Relaxed point defects in CaB2C4 (Amm2)

Each is one defect in a periodic cell, named by the atoms that it adds and removes. Nearby atoms may have rearranged, and its site needn't be the most stable one. Unless it was free, the lattice is the bulk crystal's, which may come from another functional.

One Ca vacancy (B24C48Ca11, charge -2), loosely relaxed in r2SCAN:
83
Lattice="-4.3911 0 9.1185 -4.3911 7.922 -4.5593 -4.3911 -7.922 -4.5593" pbc="T T T"
B -6.568 -2.631 -6.051
C -6.546 0 -6.08
B -6.567 2.63 -6.051
C -6.603 -3.962 -5.251
C -6.572 -1.264 -5.331
C -6.572 1.265 -5.33
C -6.601 3.962 -5.25
Ca -8.787 -0.001 -4.727
C -6.595 -3.967 -3.789
B -6.589 -1.333 -3.772
B -6.589 1.33 -3.77
C -6.596 3.965 -3.788
C -6.604 -5.232 -3.054
C -6.583 2.698 -3.051
C -6.606 5.231 -3.055
C -6.583 -2.7 -3.05
C -10.943 0 -2.965
C -6.589 -0.002 -2.97
Ca -4.387 -4.03 -2.388
Ca -4.389 4.027 -2.389
B -6.6 -5.296 -1.491
B -6.577 -2.631 -1.49
B -2.239 -2.618 -1.483
C -10.952 0 -1.498
C -6.586 -0.001 -1.508
C -2.216 0 -1.497
B -6.579 2.629 -1.491
B -2.241 2.618 -1.485
B -6.602 5.295 -1.492
C -6.611 -6.66 -0.77
C -10.92 -1.258 -0.773
C -6.585 -1.264 -0.77
C -2.247 -1.258 -0.772
C -10.92 1.258 -0.772
C -6.585 1.262 -0.77
C -2.248 1.259 -0.773
C -6.611 6.659 -0.77
C -6.584 -3.964 -0.691
C -6.586 3.962 -0.693
Ca -8.772 -0.001 -0.058
Ca -4.397 -0.001 -0.059
B -6.571 -6.594 0.791
C -6.591 -3.964 0.773
B -10.965 -1.32 0.78
B -6.587 -1.334 0.792
B -2.204 -1.317 0.781
B -10.967 1.319 0.781
B -6.586 1.333 0.791
B -2.205 1.317 0.78
C -6.59 3.964 0.771
B -6.569 6.594 0.791
C -6.571 -5.225 1.508
C -10.947 -2.692 1.505
C -6.598 -2.7 1.512
C -10.945 2.692 1.505
C -6.596 2.7 1.51
C -6.571 5.225 1.508
C -10.902 -0.001 1.592
C -6.581 0 1.589
C -2.268 0.001 1.591
Ca -4.391 -3.964 2.209
Ca -4.389 3.961 2.209
Ca -8.785 -4.057 2.263
Ca -8.784 4.056 2.263
C -2.248 -0.001 3.041
B -6.549 -5.307 3.076
B -6.589 -2.631 3.073
C -6.576 0.001 3.052
B -6.589 2.633 3.072
B -6.546 5.306 3.076
C -6.583 -1.261 3.791
C -6.582 1.264 3.79
C -6.567 -3.964 3.869
C -6.566 3.965 3.869
Ca -8.781 0.001 4.481
Ca -4.391 0.001 4.582
C -6.569 -3.964 5.332
C -6.57 3.964 5.332
B -6.601 -1.331 5.355
B -6.603 1.329 5.354
C -6.605 -2.699 6.07
C -6.606 2.698 6.068
C -6.614 -0.001 6.154

One Ca vacancy (B24C48Ca11, charge -1, atomic moments summing to 0.5 μB), loosely relaxed in r2SCAN:
83
Lattice="-4.3911 0 9.1185 -4.3911 7.922 -4.5593 -4.3911 -7.922 -4.5593" pbc="T T T"
C -6.544 -0.001 -6.079
B -6.57 -2.628 -6.047
B -6.569 2.627 -6.047
C -6.599 -3.964 -5.255
C -6.57 -1.263 -5.328
C -6.571 1.263 -5.329
C -6.598 3.964 -5.256
Ca -8.786 0 -4.728
C -6.59 -3.968 -3.793
B -6.589 -1.335 -3.768
B -6.589 1.335 -3.769
C -6.59 3.966 -3.793
C -6.597 -5.232 -3.055
C -6.581 -2.705 -3.051
C -6.58 2.704 -3.051
C -6.597 5.23 -3.055
C -10.946 0 -2.967
C -6.59 0.001 -2.973
Ca -4.396 -4.041 -2.376
Ca -4.397 4.04 -2.375
B -6.6 -5.3 -1.49
B -6.578 -2.63 -1.488
B -2.232 -2.618 -1.489
C -10.963 0 -1.503
C -6.586 -0.001 -1.512
C -2.209 0 -1.509
B -6.578 2.629 -1.488
B -2.233 2.618 -1.488
B -6.601 5.299 -1.49
C -6.612 -6.662 -0.769
C -10.944 -1.255 -0.77
C -6.585 -1.262 -0.768
C -2.231 -1.255 -0.78
C -10.945 1.254 -0.771
C -6.585 1.261 -0.768
C -2.232 1.255 -0.78
C -6.612 6.661 -0.768
C -6.586 -3.964 -0.694
C -6.586 3.963 -0.694
Ca -8.763 0.001 -0.04
Ca -4.404 -0.001 -0.047
B -6.57 -6.595 0.791
C -6.592 -3.965 0.769
B -10.97 -1.32 0.789
B -6.588 -1.335 0.792
B -2.193 -1.318 0.786
B -10.97 1.318 0.789
B -6.587 1.334 0.792
B -2.194 1.316 0.787
C -6.592 3.964 0.769
B -6.57 6.595 0.791
C -6.574 -5.225 1.511
C -10.95 -2.693 1.505
C -6.599 -2.704 1.511
C -10.949 2.691 1.505
C -6.598 2.703 1.511
C -6.574 5.224 1.51
C -10.901 -0.001 1.593
C -6.58 0 1.586
C -2.271 -0.001 1.591
Ca -4.384 -3.957 2.21
Ca -4.383 3.955 2.21
Ca -8.781 -4.043 2.273
Ca -8.781 4.043 2.272
C -6.577 -0.001 3.048
C -2.249 -0.001 3.041
B -6.556 -5.303 3.073
B -6.588 -2.632 3.069
B -6.587 2.631 3.07
B -6.556 5.303 3.072
C -6.583 -1.261 3.788
C -6.583 1.26 3.788
C -6.57 -3.964 3.866
C -6.57 3.965 3.864
Ca -8.786 0 4.493
Ca -4.386 0.001 4.581
C -6.574 -3.965 5.327
B -6.601 -1.329 5.348
B -6.601 1.33 5.348
C -6.574 3.964 5.326
C -6.604 -2.702 6.063
C -6.61 0.001 6.145
C -6.604 2.702 6.064

One B vacancy (B23C48Ca12, charge -1, atomic moments summing to 1.3 μB), loosely relaxed in r2SCAN:
83
Lattice="-4.3911 0 9.1185 -4.3911 7.922 -4.5593 -4.3911 -7.922 -4.5593" pbc="T T T"
C -6.594 -0.029 -6.055
B -6.58 2.605 -6.064
B -6.577 -2.644 -6.037
C -6.573 -1.293 -5.299
C -6.586 1.25 -5.326
C -6.579 3.954 -5.257
C -6.58 -3.973 -5.242
Ca -8.774 -0.019 -4.625
C -6.584 -3.967 -3.781
B -6.591 1.324 -3.772
C -6.58 3.954 -3.794
B -6.585 -1.341 -3.746
C -6.586 2.693 -3.052
C -6.578 5.218 -3.057
C -6.594 -5.228 -3.047
C -6.586 -2.707 -3.038
C -10.975 -0.014 -3.011
C -6.607 -0.001 -2.959
Ca -4.385 3.966 -2.355
Ca -4.378 -3.966 -2.344
B -6.586 -5.294 -1.49
B -6.603 -2.625 -1.48
B -2.18 -2.626 -1.488
C -10.982 -0.01 -1.542
C -6.654 -0.002 -1.498
C -2.149 -0.004 -1.501
B -6.589 2.624 -1.489
B -2.191 2.62 -1.483
B -6.584 5.285 -1.498
C -10.982 1.25 -0.892
C -6.587 -6.663 -0.78
C -10.986 -1.261 -0.777
C -6.661 -1.258 -0.762
C -2.142 -1.26 -0.766
C -6.621 1.261 -0.764
C -2.187 1.258 -0.764
C -6.587 6.651 -0.784
C -6.584 -3.96 -0.693
C -6.58 3.956 -0.694
Ca -4.405 -0.037 -0.105
Ca -8.97 0.277 0.15
B -6.583 -6.594 0.776
C -6.59 -3.957 0.767
B -10.999 -1.358 0.783
B -6.645 -1.326 0.792
B -2.156 -1.331 0.786
B -6.587 1.331 0.791
B -2.216 1.327 0.791
C -6.585 3.958 0.771
B -6.585 6.576 0.772
C -6.585 -5.223 1.495
C -10.971 -2.722 1.517
C -6.599 -2.696 1.51
C -6.585 2.697 1.51
C -10.963 2.758 1.528
C -6.583 5.217 1.507
C -6.602 0.005 1.591
C -2.199 -0.002 1.584
C -11.029 -0.113 1.656
Ca -8.773 -3.966 2.217
Ca -4.395 -3.973 2.21
Ca -8.784 3.995 2.231
Ca -4.393 3.976 2.227
C -2.199 -0.005 3.043
B -6.585 -5.292 3.066
B -6.586 -2.629 3.073
C -6.59 0 3.051
B -6.586 2.629 3.072
B -6.584 5.298 3.072
C -6.589 -1.259 3.79
C -6.588 1.262 3.79
C -6.578 -3.957 3.862
C -6.581 3.96 3.867
Ca -8.789 -0.004 4.501
Ca -4.389 -0.005 4.499
Ca -8.624 -7.65 4.681
C -6.577 -3.96 5.33
C -6.577 3.948 5.33
B -6.583 -1.323 5.35
B -6.579 1.329 5.351
C -6.583 -2.683 6.072
C -6.578 2.691 6.074
C -6.567 0.004 6.154

One C vacancy (B24C47Ca12, charge +2), loosely relaxed in r2SCAN:
83
Lattice="-4.3911 0 9.1185 -4.3911 7.922 -4.5593 -4.3911 -7.922 -4.5593" pbc="T T T"
C -6.588 -0.175 -6.161
B -6.582 -2.669 -6.062
B -6.589 2.701 -6.033
C -6.589 -1.27 -5.33
C -6.583 -3.969 -5.246
C -6.586 3.959 -5.213
Ca -8.771 0.079 -4.679
C -6.594 -3.961 -3.788
B -6.593 -1.342 -3.765
C -6.591 4.003 -3.76
B -6.588 1.387 -3.621
C -6.6 -2.688 -3.051
C -6.587 -5.212 -3.048
C -10.955 0.003 -2.957
C -6.585 0.014 -3.006
C -6.596 2.74 -3.035
C -6.585 5.238 -3.036
Ca -4.419 -3.921 -2.349
Ca -4.384 3.945 -2.318
B -6.586 -5.286 -1.48
B -6.593 -2.621 -1.483
B -2.199 -2.63 -1.487
C -10.969 -0.004 -1.502
C -6.582 0.012 -1.51
C -2.213 -0.003 -1.506
B -6.593 2.631 -1.46
B -2.195 2.62 -1.49
B -6.576 5.305 -1.468
C -6.588 -6.652 -0.765
C -10.977 -1.265 -0.773
C -6.58 -1.252 -0.78
C -2.208 -1.264 -0.756
C -6.59 1.264 -0.768
C -2.203 1.259 -0.765
C -6.565 6.67 -0.76
C -6.583 -3.954 -0.684
C -10.974 1.259 -0.749
C -6.58 3.97 -0.683
Ca -8.766 -0.024 -0.082
Ca -4.395 0.017 -0.036
B -6.579 -6.582 0.805
C -6.579 -3.959 0.778
B -10.982 -1.369 0.769
B -6.586 -1.333 0.795
B -2.196 -1.318 0.797
B -10.979 1.322 0.791
B -6.593 1.331 0.801
B -2.192 1.34 0.795
C -6.574 3.962 0.778
B -6.557 6.594 0.802
C -6.573 -5.22 1.524
C -10.981 -2.708 1.512
C -6.59 -2.701 1.52
C -6.584 2.699 1.512
C -6.566 5.224 1.514
C -10.978 -0.012 1.586
C -6.593 -0.004 1.592
C -2.187 0.011 1.595
C -10.982 2.667 1.57
Ca -8.773 -3.988 2.196
Ca -8.752 3.986 2.196
Ca -4.395 3.953 2.234
Ca -4.41 -3.937 2.254
B -6.582 -5.297 3.088
B -6.603 -2.636 3.089
C -6.59 -0.007 3.055
C -2.191 0.011 3.055
B -6.586 2.621 3.073
B -6.578 5.287 3.073
C -6.606 -1.267 3.8
C -6.585 1.255 3.793
C -6.594 -3.975 3.898
C -6.587 3.955 3.869
Ca -8.793 0.068 4.44
Ca -4.391 -0.01 4.508
C -6.591 3.944 5.326
C -6.592 -3.972 5.361
B -6.61 -1.339 5.358
B -6.592 1.323 5.353
C -6.595 -2.71 6.087
C -6.593 2.693 6.07
C -6.606 -0.007 6.154
Ca -4.407 -0.004 9.018

One C vacancy (B24C47Ca12, charge +4), loosely relaxed in r2SCAN:
83
Lattice="-4.3911 0 9.1185 -4.3911 7.922 -4.5593 -4.3911 -7.922 -4.5593" pbc="T T T"
B -6.591 -2.661 -6.04
B -6.588 2.658 -6.04
C -6.581 -0.001 -5.697
C -6.584 -1.28 -5.341
C -6.585 1.278 -5.341
C -6.577 3.964 -5.25
C -6.577 -3.966 -5.249
Ca -8.842 0.001 -4.523
C -6.579 -3.971 -3.784
C -6.578 3.968 -3.785
B -6.593 -1.344 -3.686
B -6.594 1.341 -3.685
C -6.56 -5.219 -3.045
C -6.605 -2.715 -3.046
C -11.002 -0.001 -2.99
C -6.592 -0.002 -2.96
C -6.604 2.713 -3.047
C -6.56 5.216 -3.046
Ca -4.417 -3.891 -2.309
Ca -4.416 3.892 -2.31
C -10.987 -0.001 -1.579
B -6.566 -5.292 -1.48
B -6.612 -2.623 -1.47
B -2.185 -2.615 -1.472
C -6.586 -0.001 -1.489
C -2.189 -0.001 -1.494
B -6.61 2.621 -1.47
B -2.183 2.614 -1.472
B -6.567 5.289 -1.481
C -6.577 -6.653 -0.766
C -6.596 -1.261 -0.762
C -2.19 -1.259 -0.752
C -10.979 -1.221 -0.828
C -10.979 1.219 -0.827
C -6.597 1.259 -0.762
C -2.191 1.258 -0.752
C -6.576 6.651 -0.765
C -6.589 -3.963 -0.682
C -6.589 3.962 -0.683
Ca -8.743 -0.001 -0.059
Ca -4.391 0 -0.015
B -10.988 -1.747 0.485
B -10.987 1.748 0.484
B -6.602 -6.572 0.783
C -6.582 -3.95 0.781
B -6.6 -1.331 0.802
B -2.178 -1.336 0.808
B -6.601 1.33 0.802
B -2.18 1.335 0.807
C -6.582 3.947 0.781
B -6.602 6.569 0.784
C -6.575 -5.224 1.52
C -10.995 -2.753 1.526
C -6.6 -2.695 1.513
C -6.6 2.694 1.515
C -10.995 2.753 1.527
C -6.576 5.221 1.52
C -6.613 -0.001 1.597
C -2.165 0 1.606
Ca -8.767 -3.982 2.185
Ca -4.383 -3.887 2.207
Ca -4.383 3.882 2.206
Ca -8.767 3.979 2.187
B -6.573 -5.244 3.083
B -6.601 -2.61 3.07
C -6.604 -0.001 3.059
C -2.175 -0.001 3.059
B -6.599 2.609 3.072
B -6.576 5.242 3.083
C -6.591 -1.256 3.799
C -6.592 1.255 3.799
C -6.589 -3.927 3.881
C -6.589 3.925 3.882
Ca -4.397 -0.002 4.442
Ca -8.712 -0.001 4.626
C -6.596 -3.881 5.336
C -6.596 3.879 5.338
B -6.556 -1.318 5.358
B -6.557 1.314 5.359
C -6.58 -2.668 6.087
C -6.58 2.665 6.087
C -6.549 -0.002 6.165
Ca -4.436 0.001 9.05

One C vacancy (B24C47Ca12, charge -2), loosely relaxed in r2SCAN:
83
Lattice="-4.3911 0 9.1185 -4.3911 7.922 -4.5593 -4.3911 -7.922 -4.5593" pbc="T T T"
C -6.587 0.146 -6.235
B -6.564 -2.646 -5.969
B -6.584 2.651 -5.98
C -6.598 -1.187 -5.443
C -6.575 1.306 -5.303
C -6.581 -3.975 -5.215
C -6.585 3.973 -5.198
Ca -8.762 0.097 -4.722
C -6.599 -3.949 -3.776
B -6.586 -1.274 -3.838
B -6.558 1.364 -3.745
C -6.576 3.991 -3.727
C -6.625 -5.207 -3.05
C -6.579 -2.651 -3.097
C -6.551 0.033 -2.974
C -6.566 2.733 -2.997
C -6.583 5.259 -2.982
C -10.968 0.275 -2.848
Ca -4.385 -4.014 -2.361
Ca -8.786 -3.872 -2.328
Ca -4.394 3.968 -2.303
B -6.615 -5.239 -1.513
B -2.22 -2.661 -1.481
B -6.56 -2.566 -1.536
C -6.512 0.039 -1.511
C -2.298 -0.041 -1.495
C -10.982 0.986 -1.492
B -2.215 2.587 -1.448
B -6.566 2.681 -1.429
B -6.586 5.36 -1.398
C -6.604 -6.601 -0.807
C -2.279 -1.298 -0.755
C -6.538 -1.226 -0.779
C -2.279 1.232 -0.752
C -6.586 -3.891 -0.747
C -6.517 1.304 -0.747
C -6.582 6.745 -0.66
C -6.582 4.029 -0.611
C -10.985 -1.187 -0.457
Ca -8.692 0.071 -0.261
C -10.997 0.264 -0.251
Ca -4.399 -0.008 -0.037
B -6.57 -6.479 0.704
C -6.574 -3.882 0.71
B -10.925 -1.832 0.77
B -6.574 -1.293 0.788
B -2.236 -1.329 0.816
B -2.248 1.331 0.805
B -6.548 1.377 0.818
C -6.589 4.048 0.86
B -6.573 6.752 0.961
B -10.988 0.922 1.272
C -6.559 -5.125 1.4
C -6.586 -2.66 1.497
C -6.555 0.025 1.599
C -2.244 0.005 1.609
C -10.98 2.527 1.564
C -6.571 2.748 1.559
C -6.606 5.329 1.626
C -10.933 -2.904 1.654
Ca -8.743 -4.045 2.22
Ca -4.389 -3.953 2.197
Ca -8.805 3.915 2.229
B -6.562 -5.37 2.934
B -6.579 -2.687 3.07
C -6.57 -0.023 3.059
C -2.216 0.038 3.072
B -6.575 2.633 3.11
B -6.61 5.368 3.204
C -6.577 -1.31 3.791
C -6.581 1.24 3.814
C -6.571 -4.086 3.851
C -6.587 3.958 3.941
Ca -8.811 -0.003 4.392
Ca -4.383 0.025 4.514
C -6.584 -4.119 5.326
B -6.606 -1.417 5.353
B -6.616 1.245 5.371
C -6.573 3.814 5.396
C -6.599 -2.813 6.057
C -6.6 2.585 6.116
C -6.636 -0.079 6.163
Ca -4.516 -0.022 8.867

One C vacancy (B24C47Ca12, charge +1, atomic moments summing to 0.4 μB), loosely relaxed in r2SCAN:
83
Lattice="-4.3911 0 9.1185 -4.3911 7.922 -4.5593 -4.3911 -7.922 -4.5593" pbc="T T T"
B -6.584 -2.659 -6.056
C -6.591 -0.147 -6.15
B -6.586 2.675 -6.013
C -6.59 -1.261 -5.325
C -6.587 -3.966 -5.242
C -6.588 3.952 -5.209
Ca -8.77 0.052 -4.674
C -6.593 -3.958 -3.784
B -6.59 -1.337 -3.772
C -6.592 4 -3.756
B -6.583 1.39 -3.663
C -6.595 -2.688 -3.051
C -6.59 -5.215 -3.044
C -10.964 0.007 -2.958
C -6.582 0.022 -3.016
C -6.596 2.741 -3.04
C -6.586 5.245 -3.03
Ca -4.391 3.945 -2.352
Ca -4.409 -3.948 -2.343
B -6.59 -5.285 -1.48
B -6.591 -2.621 -1.488
B -2.198 -2.635 -1.484
C -10.975 0.001 -1.501
C -6.579 0.017 -1.52
C -2.207 -0.008 -1.502
B -6.589 2.633 -1.467
B -2.201 2.621 -1.486
B -6.578 5.306 -1.471
C -6.593 -6.65 -0.761
C -10.978 -1.261 -0.769
C -2.203 -1.269 -0.755
C -6.582 -1.249 -0.786
C -10.977 1.261 -0.752
C -6.584 1.267 -0.771
C -2.202 1.258 -0.762
C -6.574 6.671 -0.759
C -6.587 -3.951 -0.684
C -6.58 3.97 -0.683
Ca -8.777 -0.01 -0.093
Ca -4.388 0.003 -0.045
B -6.583 -6.583 0.801
C -6.585 -3.959 0.78
B -10.979 -1.36 0.775
B -6.59 -1.33 0.791
B -2.194 -1.318 0.806
B -10.976 1.324 0.791
B -6.587 1.331 0.799
B -2.197 1.339 0.799
C -6.578 3.964 0.779
B -6.568 6.598 0.802
C -6.58 -5.219 1.522
C -10.977 -2.705 1.515
C -6.593 -2.698 1.518
C -6.584 2.699 1.512
C -6.575 5.228 1.514
C -10.977 -0.003 1.59
C -6.59 -0.003 1.593
C -2.191 0.011 1.599
C -10.979 2.659 1.572
Ca -8.778 -3.991 2.203
Ca -4.398 -3.94 2.229
Ca -8.766 3.965 2.211
Ca -4.39 3.956 2.22
B -6.581 -5.296 3.086
B -6.599 -2.639 3.089
C -6.585 -0.004 3.058
C -2.196 0.011 3.061
B -6.581 2.626 3.075
B -6.581 5.291 3.074
C -6.598 -1.27 3.797
C -6.582 1.259 3.792
C -6.591 -3.978 3.9
C -6.584 3.96 3.874
Ca -8.801 0.041 4.441
Ca -4.386 -0.01 4.507
C -6.586 3.949 5.332
C -6.589 -3.977 5.367
B -6.603 -1.338 5.358
B -6.591 1.324 5.354
C -6.592 -2.71 6.087
C -6.59 2.691 6.074
C -6.601 -0.007 6.157
Ca -4.401 0 9.034

One C vacancy (B24C47Ca12, charge +3, atomic moments summing to 0.5 μB), loosely relaxed in r2SCAN:
83
Lattice="-4.3911 0 9.1185 -4.3911 7.922 -4.5593 -4.3911 -7.922 -4.5593" pbc="T T T"
B -6.589 -2.66 -6.035
B -6.589 2.66 -6.035
C -6.559 0 -5.704
C -6.583 -1.28 -5.339
C -6.583 1.28 -5.339
C -6.58 -3.966 -5.247
C -6.58 3.964 -5.246
Ca -8.842 0.001 -4.566
C -6.581 -3.972 -3.782
C -6.58 3.972 -3.781
B -6.597 -1.344 -3.688
B -6.597 1.342 -3.688
C -6.564 -5.223 -3.046
C -6.602 -2.716 -3.045
C -10.986 0 -2.994
C -6.591 -0.001 -2.958
C -6.601 2.715 -3.045
C -6.564 5.222 -3.044
Ca -4.41 -3.908 -2.314
Ca -4.41 3.906 -2.314
C -10.982 -0.001 -1.566
B -6.571 -5.296 -1.481
B -6.604 -2.63 -1.469
B -2.189 -2.617 -1.473
C -6.582 -0.001 -1.487
C -2.199 -0.001 -1.497
B -6.604 2.627 -1.469
B -2.189 2.614 -1.473
B -6.572 5.294 -1.48
C -6.579 -6.657 -0.763
C -6.591 -1.265 -0.764
C -2.197 -1.261 -0.757
C -10.987 -1.22 -0.819
C -10.987 1.218 -0.819
C -6.591 1.263 -0.764
C -2.197 1.259 -0.756
C -6.579 6.656 -0.764
C -6.588 -3.969 -0.68
C -6.588 3.967 -0.679
Ca -8.767 -0.002 -0.094
Ca -4.388 -0.002 -0.014
B -10.974 -1.727 0.505
B -10.973 1.724 0.506
B -6.596 -6.58 0.789
C -6.586 -3.954 0.786
B -6.601 -1.332 0.8
B -2.176 -1.331 0.805
B -6.602 1.327 0.801
B -2.176 1.329 0.805
C -6.586 3.952 0.787
B -6.596 6.579 0.789
C -6.578 -5.224 1.525
C -10.998 -2.751 1.533
C -6.6 -2.694 1.516
C -10.999 2.748 1.532
C -6.6 2.691 1.515
C -6.578 5.223 1.524
C -6.611 -0.002 1.597
C -2.162 -0.002 1.601
Ca -8.775 -3.971 2.188
Ca -4.387 -3.895 2.205
Ca -4.387 3.893 2.204
Ca -8.775 3.965 2.189
B -6.578 -5.247 3.089
B -6.599 -2.61 3.072
C -6.603 -0.001 3.058
C -2.176 0 3.061
B -6.599 2.608 3.071
B -6.579 5.245 3.089
C -6.59 -1.256 3.8
C -6.59 1.255 3.8
C -6.592 -3.928 3.885
C -6.592 3.926 3.884
Ca -4.384 -0.001 4.443
Ca -8.711 0 4.616
C -6.599 -3.888 5.34
C -6.599 3.886 5.339
B -6.558 -1.318 5.359
B -6.558 1.317 5.359
C -6.582 -2.669 6.088
C -6.582 2.668 6.089
C -6.554 0 6.164
Ca -4.419 -0.002 8.997

One C vacancy (B24C47Ca12, charge -1, atomic moments summing to 0.4 μB), loosely relaxed in r2SCAN:
83
Lattice="-4.3911 0 9.1185 -4.3911 7.922 -4.5593 -4.3911 -7.922 -4.5593" pbc="T T T"
C -6.591 0.14 -6.236
B -6.567 -2.647 -5.971
B -6.586 2.651 -5.987
C -6.6 -1.189 -5.446
C -6.577 1.304 -5.312
C -6.578 -3.978 -5.217
C -6.584 3.976 -5.206
Ca -8.759 0.095 -4.701
C -6.598 -3.948 -3.778
B -6.587 -1.276 -3.84
B -6.561 1.365 -3.752
C -6.571 3.992 -3.735
C -6.624 -5.205 -3.052
C -6.582 -2.651 -3.096
C -6.555 0.034 -2.979
C -6.567 2.734 -3.005
C -6.578 5.257 -2.985
C -10.965 0.272 -2.854
Ca -4.391 -4.008 -2.359
Ca -8.786 -3.885 -2.332
Ca -4.397 3.956 -2.282
B -6.614 -5.244 -1.514
B -2.22 -2.657 -1.483
B -6.565 -2.564 -1.535
C -6.522 0.041 -1.517
C -2.274 -0.037 -1.5
C -10.976 0.979 -1.499
B -2.207 2.588 -1.453
B -6.575 2.679 -1.434
B -6.581 5.359 -1.399
C -6.604 -6.604 -0.808
C -6.589 -3.891 -0.75
C -2.273 -1.29 -0.758
C -6.538 -1.221 -0.78
C -2.257 1.233 -0.751
C -6.53 1.304 -0.748
C -6.58 6.744 -0.664
C -6.584 4.026 -0.614
C -10.988 -1.189 -0.46
C -10.994 0.278 -0.262
Ca -8.67 0.044 -0.181
Ca -0.138 -0.047 -0.136
Ca -4.401 0.009 -0.043
B -6.573 -6.481 0.704
C -6.578 -3.878 0.705
B -10.939 -1.82 0.775
B -6.564 -1.297 0.788
B -2.246 -1.332 0.818
B -2.247 1.332 0.809
B -6.549 1.378 0.82
C -6.591 4.048 0.857
B -6.574 6.749 0.959
B -10.987 0.93 1.265
C -6.559 -5.122 1.399
C -6.586 -2.663 1.498
C -6.555 0.023 1.596
C -2.246 0.003 1.608
C -10.982 2.535 1.558
C -6.573 2.749 1.555
C -6.605 5.328 1.624
C -10.943 -2.899 1.652
Ca -8.747 -4.032 2.223
Ca -4.382 -3.93 2.186
Ca -8.801 3.915 2.232
B -6.556 -5.365 2.924
B -6.581 -2.685 3.07
C -6.573 -0.022 3.056
C -2.212 0.037 3.073
B -6.576 2.631 3.106
B -6.607 5.366 3.2
C -6.57 -4.091 3.843
C -6.579 -1.308 3.787
C -6.583 1.24 3.811
C -6.589 3.959 3.937
Ca -8.812 -0.005 4.393
Ca -4.387 0.021 4.514
C -6.585 -4.12 5.322
B -6.605 -1.422 5.349
B -6.613 1.246 5.369
C -6.579 3.82 5.391
C -6.598 -2.815 6.059
C -6.597 2.588 6.111
C -6.629 -0.082 6.157

One interstitial Ca atom (B24C48Ca13, charge +2), relaxed in r2SCAN:
85
Lattice="-4.3911 0 9.1185 -4.3911 7.922 -4.5593 -4.3911 -7.922 -4.5593" pbc="T T T"
Ca -8.778 1.276 -6.869
C -6.654 -0.016 -6.05
B -6.585 -2.633 -6.046
B -6.643 2.648 -6.036
C -6.585 -1.27 -5.318
C -6.702 1.258 -5.313
C -6.57 -3.963 -5.245
C -6.558 3.967 -5.243
Ca -8.781 -0.306 -4.146
C -6.566 -3.958 -3.788
B -6.524 -1.339 -3.757
B -6.61 1.334 -3.755
C -6.58 3.96 -3.781
C -6.484 -5.218 -3.047
C -6.649 -2.698 -3.044
C -11.015 -0.009 -2.963
C -6.521 -0.003 -2.959
C -6.589 2.699 -3.044
C -6.577 5.221 -3.046
Ca -4.389 -3.437 -2.319
Ca -4.386 3.958 -2.348
B -6.521 -5.275 -1.477
B -6.663 -2.623 -1.475
B -2.131 -2.626 -1.484
C -10.891 -0.008 -1.509
C -6.567 -0.001 -1.498
C -2.299 -0.001 -1.518
B -6.581 2.624 -1.483
B -2.198 2.627 -1.488
B -6.583 5.287 -1.485
C -6.469 -6.665 -0.756
C -10.891 -1.271 -0.769
C -6.591 -1.263 -0.76
C -2.283 -1.266 -0.774
C -10.932 1.254 -0.773
C -6.589 1.258 -0.763
C -2.238 1.256 -0.778
C -6.58 6.65 -0.76
C -6.602 -3.955 -0.681
C -6.583 3.956 -0.688
Ca -8.763 -0.022 0.028
Ca -4.41 0.031 0.007
B -6.558 -6.59 0.802
C -6.589 -3.963 0.78
B -10.987 -1.341 0.789
B -6.58 -1.341 0.801
B -2.192 -1.34 0.787
B -11.002 1.324 0.772
B -6.59 1.331 0.797
B -2.162 1.324 0.769
C -6.579 3.953 0.77
B -6.664 6.572 0.801
C -6.578 -5.226 1.516
C -10.979 -2.701 1.513
C -6.585 -2.705 1.517
C -11.08 2.706 1.514
C -6.577 2.694 1.512
C -6.594 5.212 1.514
C -11.039 -0.008 1.588
C -6.583 -0.004 1.595
C -2.13 -0.008 1.585
Ca -8.778 -3.96 2.226
Ca -4.387 -3.968 2.218
Ca -8.777 3.863 2.164
Ca -4.39 3.869 2.219
B -6.578 -5.296 3.076
B -6.58 -2.629 3.078
C -6.584 -0.003 3.053
C -2.116 -0.018 3.066
B -6.582 2.625 3.077
B -6.563 5.282 3.073
C -6.58 -1.262 3.792
C -6.576 1.261 3.791
C -6.59 -3.962 3.874
C -6.581 3.956 3.873
Ca -4.378 0.044 4.402
Ca -8.784 0.083 4.439
C -6.601 -3.955 5.331
B -6.563 -1.329 5.348
C -6.576 3.959 5.332
B -6.581 1.336 5.352
C -6.511 -2.696 6.07
C -6.608 0.001 6.146
C -6.582 2.699 6.071
Ca -4.395 -0.247 8.467
